Relaxed point defects in Sm3Cu3Sb4 (I-43d)

Each is one defect in a periodic cell, named by the atoms that it adds and removes. Nearby atoms may have rearranged, and its site needn't be the most stable one. Unless it was free, the lattice is the bulk crystal's, which may come from another functional.

One interstitial Si atom (Cu18Sb24SiSm18, charge +2), loosely relaxed in r2SCAN:
61
Lattice="0 0 -9.661 0 9.661 0 14.4915 4.8305 -4.8305" pbc="T T T"
Sb 13.729 8.931 -13.751
Sb 11.302 12.869 -12.856
Cu 13.274 4.855 -12.082
Sm 8.51 4.959 -12.085
Sm 11.006 9.731 -12.025
Sb 11.315 6.565 -11.364
Sb 7.956 8.022 -11.279
Sm 4.812 7.221 -10.859
Sm 14.484 7.261 -10.886
Cu 9.674 12.129 -10.855
Sb 13.762 10.454 -10.467
Sb 5.616 4.018 -10.435
Sb 4.084 10.413 -10.418
Sm 2.418 3.575 -9.668
Cu 7.213 6.026 -9.652
Cu 2.424 8.468 -9.684
Sm 12.09 13.34 -9.678
Cu 12.11 8.498 -9.643
Sm 7.257 10.809 -9.581
Sb 0.757 0.779 -8.909
Sb 8.882 4.094 -8.925
Sb 10.442 10.463 -8.883
Sm 9.623 7.269 -8.556
Sm 0.03 7.284 -8.464
Cu 4.857 2.386 -8.443
Sb 3.14 6.442 -8.087
Sb 12.845 6.531 -8.031
Sb 6.445 7.992 -7.995
Cu 1.217 4.822 -7.285
Sm 6.018 4.813 -7.259
Cu 10.868 4.931 -7.31
Sm 3.571 9.646 -7.275
Sm 13.491 9.762 -7.318
Cu 8.436 9.605 -7
Sb 3.179 3.152 -6.499
Sb 12.887 12.914 -6.535
Sb 6.475 11.306 -6.444
Cu 4.637 7.158 -6.101
Sm 9.761 12.218 -6.133
Cu 14.479 7.271 -6.035
Sb 10.889 8.899 -5.87
Sb 8.914 5.642 -5.596
Sb 0.759 8.92 -5.634
Cu 2.383 1.213 -4.853
Cu 7.278 3.63 -4.851
Cu 12.198 10.973 -4.882
Sm 2.382 5.974 -4.837
Sm 12.09 5.977 -4.825
Sm 6.819 8.015 -4.763
Si 8.895 9.713 -4.634
Sb 5.489 5.416 -4.064
Sb 3.937 8.889 -4.047
Sm 4.762 2.354 -3.65
Cu 0.06 7.309 -3.681
Cu 9.618 7.48 -3.715
Sb 1.636 3.158 -3.177
Sb 7.925 11.486 -3.046
Cu 3.6 4.768 -2.383
Sm 1.172 9.673 -2.414
Cu 6.014 9.664 -2.42
Sb 1.685 6.49 -1.667

One interstitial Si atom (Cu18Sb24SiSm18, charge +4), loosely relaxed in r2SCAN:
61
Lattice="0 0 -9.661 0 9.661 0 14.4915 4.8305 -4.8305" pbc="T T T"
Sb 13.707 8.919 -13.735
Sb 11.284 12.833 -12.847
Cu 13.27 4.82 -12.07
Sm 8.501 4.956 -12.087
Sm 10.972 9.677 -12.043
Sb 11.349 6.527 -11.335
Sb 7.995 8.036 -11.318
Cu 9.662 12.094 -10.865
Sm 4.808 7.22 -10.846
Sb 5.606 4.029 -10.427
Sb 4.077 10.389 -10.407
Sb 13.756 10.419 -10.425
Sm 2.395 3.619 -9.672
Cu 7.235 6.048 -9.678
Cu 2.416 8.446 -9.666
Cu 12.113 8.464 -9.661
Sm 12.106 13.307 -9.68
Sm 7.191 10.724 -9.552
Sb 8.89 4.122 -9.001
Sb 0.759 0.762 -8.896
Sb 10.432 10.428 -8.916
Sm 9.639 7.29 -8.551
Cu 4.825 2.398 -8.467
Sm 0.009 7.256 -8.442
Sb 3.159 6.452 -8.048
Sb 12.865 6.529 -8.016
Sb 6.46 7.967 -7.969
Cu 10.899 5.005 -7.352
Cu 1.218 4.825 -7.259
Sm 6.04 4.81 -7.263
Sm 3.541 9.644 -7.268
Sm 13.413 9.729 -7.281
Cu 8.448 9.603 -7.106
Sb 3.191 3.151 -6.495
Sb 12.915 12.915 -6.533
Sb 6.493 11.316 -6.429
Sm 9.883 12.296 -6.403
Sm 0.017 2.404 -6.064
Cu 4.726 7.181 -6.076
Cu 14.48 7.272 -6.025
Sb 10.61 8.821 -5.68
Sb 8.959 5.58 -5.584
Sb 0.763 8.91 -5.613
Cu 7.321 3.581 -4.851
Si 8.716 10.307 -4.852
Cu 12.091 10.934 -4.862
Cu 2.394 1.198 -4.845
Sm 12.117 5.947 -4.816
Sm 2.403 6.014 -4.832
Sm 7.029 8.035 -4.763
Sb 5.539 5.469 -4.089
Sb 4.024 8.879 -4.075
Sm 4.731 2.382 -3.683
Cu 0.06 7.273 -3.65
Cu 9.704 7.329 -3.648
Sb 1.639 3.161 -3.163
Sb 7.753 11.543 -2.869
Cu 3.62 4.789 -2.406
Cu 5.982 9.614 -2.418
Sm 1.209 9.669 -2.4
Sb 1.684 6.478 -1.66

One interstitial Si atom (Cu18Sb24SiSm18), loosely relaxed in r2SCAN:
61
Lattice="0 0 -9.661 0 9.661 0 14.4915 4.8305 -4.8305" pbc="T T T"
Sb 13.771 8.93 -13.817
Sb 11.33 12.89 -12.886
Si 12.239 7.364 -12.302
Sm 8.247 4.819 -12.177
Cu 13.202 5.057 -12.104
Sm 10.736 9.848 -12.127
Sb 8.052 8.021 -11.338
Sm 4.891 7.256 -10.889
Cu 9.617 12.163 -10.921
Sb 10.695 5.887 -10.683
Sb 5.598 4.077 -10.45
Sb 4.084 10.41 -10.459
Sb 13.809 10.403 -10.457
Cu 12.081 8.3 -9.979
Sm 2.47 3.576 -9.673
Cu 7.302 6.069 -9.654
Cu 2.475 8.419 -9.696
Sm 7.265 10.833 -9.718
Sm 12.161 13.035 -9.67
Sb 10.409 10.371 -8.964
Sb 0.834 0.719 -8.931
Sb 8.852 4.032 -8.895
Cu 4.897 2.403 -8.499
Sm 0.012 7.316 -8.392
Sm 9.648 7.284 -8.222
Sb 12.908 6.459 -8.104
Sb 3.207 6.479 -8.025
Sb 6.476 8.033 -8.017
Cu 10.917 4.766 -7.401
Sm 13.2 9.594 -7.376
Cu 1.242 4.846 -7.31
Sm 6.007 4.852 -7.282
Sm 3.638 9.668 -7.287
Cu 8.438 9.727 -7.247
Sb 3.225 3.185 -6.514
Sb 6.486 11.314 -6.53
Sb 12.886 12.736 -6.522
Sm 9.687 12.088 -6.07
Sm 0.204 2.43 -5.959
Cu 4.857 7.274 -6.049
Sb 8.972 5.6 -5.561
Sb 0.757 8.899 -5.615
Sb 10.416 8.949 -5.628
Sm 12.176 5.85 -5.084
Cu 7.242 3.625 -4.956
Cu 12.125 10.857 -4.852
Cu 2.504 1.177 -4.822
Sm 2.445 6.045 -4.845
Sm 7.323 8.406 -4.828
Sb 5.576 5.59 -4.123
Sb 4.093 8.883 -4.089
Sm 4.848 2.408 -3.651
Cu 0.096 7.184 -3.612
Cu 9.949 7.227 -3.556
Sb 7.963 11.319 -3.273
Sb 1.688 3.161 -3.163
Cu 6.058 9.658 -2.468
Cu 3.643 4.829 -2.421
Sm 1.244 9.628 -2.437
Sb 1.683 6.436 -1.634
Cu 0.045 2.416 -1.234

One interstitial Si atom (Cu18Sb24SiSm18, charge -2), loosely relaxed in r2SCAN:
61
Lattice="0 0 -9.661 0 9.661 0 14.4915 4.8305 -4.8305" pbc="T T T"
Sb 13.841 8.984 -13.866
Sb 11.308 12.882 -12.885
Si 12.163 7.282 -12.214
Sm 8.22 4.773 -12.104
Sm 10.798 9.802 -12.115
Cu 13.15 5.032 -12.04
Sb 8.061 7.999 -11.338
Sm 4.909 7.255 -10.897
Cu 9.6 12.114 -10.893
Sb 10.663 5.895 -10.675
Sb 4.101 10.418 -10.484
Sb 13.821 10.44 -10.471
Sb 5.585 4.053 -10.45
Cu 12.059 8.297 -9.902
Sm 2.454 3.596 -9.689
Cu 2.492 8.445 -9.722
Sm 7.255 10.783 -9.691
Cu 7.309 6.055 -9.636
Sm 12.111 13.069 -9.639
Sb 0.829 0.742 -8.98
Sb 10.418 10.357 -8.951
Sb 8.794 3.964 -8.835
Cu 4.875 2.383 -8.499
Sm 0.023 7.329 -8.459
Sm 9.655 7.24 -8.199
Sb 3.215 6.502 -8.054
Sb 12.892 6.465 -8.105
Sb 6.474 8.027 -8.021
Sm 13.241 9.615 -7.367
Cu 10.899 4.746 -7.343
Sm 6.033 4.825 -7.278
Cu 1.253 4.875 -7.316
Sm 3.609 9.669 -7.29
Cu 8.45 9.718 -7.24
Sb 3.234 3.194 -6.528
Sb 6.476 11.291 -6.507
Sb 12.91 12.761 -6.518
Cu 4.872 7.273 -6.068
Sm 9.692 12.081 -6.069
Sm 0.172 2.464 -6.041
Sb 0.746 8.918 -5.657
Sb 10.436 8.948 -5.633
Sb 8.967 5.578 -5.53
Sm 12.215 5.906 -5.05
Cu 7.243 3.615 -4.929
Sm 2.448 6.076 -4.854
Cu 12.122 10.861 -4.85
Cu 2.493 1.206 -4.845
Sm 7.334 8.41 -4.83
Sb 5.576 5.604 -4.131
Sb 4.106 8.899 -4.107
Sm 4.856 2.41 -3.659
Cu 0.089 7.231 -3.644
Cu 9.907 7.195 -3.543
Sb 7.973 11.295 -3.262
Sb 1.703 3.199 -3.22
Cu 6.065 9.645 -2.469
Sm 1.26 9.652 -2.467
Cu 3.657 4.831 -2.427
Sb 1.714 6.485 -1.675
Cu 0.074 2.424 -1.289

One interstitial Si atom (Cu18Sb24SiSm18, charge -1, atomic moments summing to 0.6 μB), loosely relaxed in r2SCAN:
61
Lattice="0 0 -9.661 0 9.661 0 14.4915 4.8305 -4.8305" pbc="T T T"
Sb 13.808 8.958 -13.846
Sb 11.318 12.887 -12.888
Si 12.214 7.336 -12.267
Sm 8.23 4.796 -12.137
Cu 13.186 5.045 -12.087
Sm 10.766 9.829 -12.123
Sb 8.057 8.011 -11.337
Sm 4.902 7.257 -10.891
Cu 9.607 12.141 -10.907
Sb 10.685 5.899 -10.705
Sb 4.09 10.414 -10.467
Sb 13.818 10.421 -10.464
Sb 5.59 4.066 -10.446
Cu 12.068 8.3 -9.945
Sm 2.46 3.586 -9.68
Cu 2.484 8.431 -9.704
Sm 7.259 10.811 -9.7
Sm 12.135 13.059 -9.659
Cu 7.308 6.062 -9.642
Sb 10.414 10.365 -8.957
Sb 0.828 0.728 -8.949
Sb 8.822 3.995 -8.864
Cu 4.883 2.39 -8.495
Sm 0.02 7.317 -8.423
Sm 9.652 7.26 -8.221
Sb 12.897 6.462 -8.109
Sb 3.214 6.487 -8.039
Sb 6.474 8.029 -8.016
Cu 10.907 4.756 -7.376
Sm 13.218 9.604 -7.375
Sm 6.022 4.836 -7.279
Cu 1.248 4.856 -7.309
Sm 3.622 9.665 -7.283
Cu 8.443 9.72 -7.242
Sb 3.231 3.187 -6.518
Sb 6.478 11.299 -6.516
Sb 12.895 12.749 -6.521
Cu 4.866 7.272 -6.055
Sm 9.689 12.084 -6.073
Sm 0.191 2.445 -5.991
Sb 0.75 8.91 -5.633
Sb 10.424 8.95 -5.631
Sb 8.964 5.588 -5.547
Sm 12.186 5.878 -5.068
Cu 7.241 3.619 -4.944
Cu 12.123 10.859 -4.852
Cu 2.501 1.187 -4.828
Sm 2.446 6.062 -4.849
Sm 7.328 8.408 -4.827
Sb 5.579 5.597 -4.125
Sb 4.104 8.89 -4.094
Sm 4.853 2.409 -3.651
Cu 0.087 7.208 -3.63
Cu 9.931 7.217 -3.551
Sb 7.97 11.306 -3.268
Sb 1.695 3.179 -3.186
Cu 6.062 9.654 -2.464
Cu 3.649 4.831 -2.424
Sm 1.249 9.637 -2.448
Sb 1.701 6.464 -1.66
Cu 0.057 2.416 -1.26

One interstitial Si atom (Cu18Sb24SiSm18, charge +1, atomic moments summing to 0.6 μB), loosely relaxed in r2SCAN:
61
Lattice="0 0 -9.661 0 9.661 0 14.4915 4.8305 -4.8305" pbc="T T T"
Sb 13.789 8.95 -13.832
Sb 11.324 12.899 -12.885
Si 12.216 7.41 -12.343
Sm 8.264 4.821 -12.163
Cu 13.188 5.082 -12.108
Sm 10.717 9.876 -12.127
Sb 8.051 8.008 -11.326
Sm 4.875 7.249 -10.895
Cu 9.603 12.173 -10.909
Sb 10.806 5.949 -10.668
Sb 4.093 10.397 -10.457
Sb 13.809 10.388 -10.464
Sb 5.603 4.067 -10.448
Cu 12.092 8.337 -9.981
Sm 2.485 3.56 -9.675
Cu 2.466 8.413 -9.696
Sm 7.263 10.834 -9.706
Sm 12.166 13.001 -9.681
Cu 7.279 6.066 -9.649
Sb 0.827 0.722 -8.929
Sb 8.846 4.052 -8.904
Sb 10.403 10.368 -8.949
Cu 4.897 2.387 -8.491
Sm 0.01 7.326 -8.392
Sm 9.623 7.3 -8.235
Sb 12.91 6.476 -8.121
Sb 3.201 6.471 -8.027
Sb 6.464 8.03 -8.012
Cu 10.914 4.769 -7.431
Sm 13.205 9.603 -7.369
Cu 1.244 4.836 -7.31
Sm 5.996 4.845 -7.276
Sm 3.637 9.652 -7.285
Cu 8.43 9.719 -7.232
Sb 3.232 3.178 -6.512
Sb 6.49 11.308 -6.509
Sb 12.872 12.75 -6.535
Sm 9.683 12.087 -6.081
Sm 0.211 2.403 -5.967
Cu 4.854 7.266 -6.044
Sb 8.981 5.597 -5.568
Sb 0.754 8.889 -5.614
Sb 10.421 8.943 -5.619
Sm 12.171 5.853 -5.098
Cu 7.25 3.632 -4.94
Cu 12.117 10.868 -4.85
Cu 2.506 1.169 -4.821
Sm 2.449 6.024 -4.845
Sm 7.306 8.401 -4.824
Sb 5.584 5.588 -4.117
Sb 4.095 8.875 -4.085
Sm 4.853 2.404 -3.653
Cu 0.097 7.173 -3.617
Cu 9.926 7.227 -3.545
Sb 7.968 11.332 -3.26
Sb 1.686 3.151 -3.174
Cu 6.065 9.654 -2.463
Cu 3.643 4.818 -2.422
Sm 1.248 9.616 -2.438
Sb 1.677 6.425 -1.639
Cu 0.064 2.414 -1.234

One interstitial Si atom (Cu18Sb24SiSm18, charge +3, atomic moments summing to 0.6 μB), loosely relaxed in r2SCAN:
61
Lattice="0 0 -9.661 0 9.661 0 14.4915 4.8305 -4.8305" pbc="T T T"
Sb 13.729 8.932 -13.757
Sb 11.298 12.86 -12.844
Cu 13.266 4.853 -12.079
Sm 8.528 4.955 -12.093
Sm 11.027 9.735 -12
Sb 11.317 6.583 -11.363
Sb 7.964 8.033 -11.293
Sm 4.803 7.231 -10.868
Cu 9.675 12.123 -10.837
Sb 5.611 4.037 -10.451
Sb 13.753 10.451 -10.453
Sb 4.081 10.417 -10.427
Sm 2.416 3.587 -9.668
Cu 7.212 6.025 -9.663
Cu 2.423 8.47 -9.686
Sm 12.081 13.359 -9.669
Cu 12.123 8.487 -9.629
Sm 7.258 10.792 -9.581
Sb 0.759 0.776 -8.91
Sb 8.873 4.094 -8.926
Sb 10.438 10.444 -8.86
Sm 9.623 7.257 -8.568
Cu 4.859 2.386 -8.454
Sm 0.017 7.288 -8.462
Sb 3.129 6.447 -8.086
Sb 12.838 6.521 -8.019
Sb 6.467 7.996 -8.005
Cu 1.209 4.824 -7.282
Sm 6.012 4.806 -7.262
Cu 10.855 4.929 -7.298
Sm 3.58 9.644 -7.282
Sm 13.5 9.749 -7.316
Cu 8.463 9.602 -6.973
Sb 3.18 3.154 -6.5
Sb 6.473 11.302 -6.453
Sb 12.865 12.905 -6.535
Sm 0.003 2.426 -6.065
Cu 4.641 7.164 -6.114
Sm 9.744 12.227 -6.131
Cu 14.482 7.265 -6.033
Sb 10.891 8.855 -5.853
Sb 8.913 5.641 -5.59
Sb 0.745 8.923 -5.63
Cu 2.383 1.206 -4.857
Cu 7.27 3.631 -4.857
Cu 12.172 10.963 -4.872
Sm 2.377 5.983 -4.841
Sm 12.103 5.95 -4.819
Sm 6.841 8.022 -4.785
Si 8.938 9.732 -4.599
Sb 5.493 5.438 -4.07
Sb 3.944 8.887 -4.059
Sm 4.751 2.36 -3.66
Cu 0.043 7.309 -3.678
Cu 9.646 7.495 -3.722
Sb 1.637 3.155 -3.184
Sb 7.907 11.495 -3.035
Cu 3.592 4.778 -2.397
Sm 1.172 9.673 -2.414
Cu 6.012 9.662 -2.434
Sb 1.687 6.502 -1.683
